Relaxed surfaces of HfTa4Ti2Bi2Na (P4/mmm)

Miller indices refer to the conventional cell with roughly a = 3.5 Å, c = 17.1 Å. A slab's termination, or an adsorbate's site, needn't be the most stable one. Unless it was free, the lattice is the bulk crystal's, which may come from another functional.

A (001) slab (4 Bi, 2 Hf, 2 Na, 8 Ta and 4 Ti atoms), relaxed in r2SCAN:
20
Lattice="4.8526 0 0 0 4.8526 0 0 0 32.7957" pbc="T T F"
Na 2.426 0 7.723
Bi 0 0 9.846
Bi 2.426 2.426 9.846
Ti 2.426 0 11.639
Ti 0 2.426 11.65
Ta 0 0 13.103
Ta 2.426 2.426 13.103
Ta 2.426 0 14.557
Ta 0 2.426 14.556
Hf 0 0 16.398
Hf 2.426 2.426 16.398
Ta 2.426 0 18.24
Ta 0 2.426 18.239
Ta 0 0 19.693
Ta 2.426 2.426 19.693
Ti 2.426 0 21.146
Ti 0 2.426 21.157
Bi 0 0 22.95
Bi 2.426 2.426 22.95
Na 0 2.426 25.073

A (001) slab (2 Bi, 1 Hf, 1 Na, 4 Ta and 2 Ti atoms), relaxed in r2SCAN with the first 5 atoms held:
10
Lattice="3.4313 0 0 0 3.4313 0 0 0 30.4156" pbc="T T F"
Ti 1.716 1.716 11.647
Ta 0 0 13.104
Ta 1.716 1.716 14.557
Hf 0 0 16.398
Ta 1.716 1.716 18.239
Na 1.716 1.716 7.704
Bi 0 0 9.93
Ta 0 0 19.692
Ti 1.716 1.716 21.166
Bi 0 0 22.933
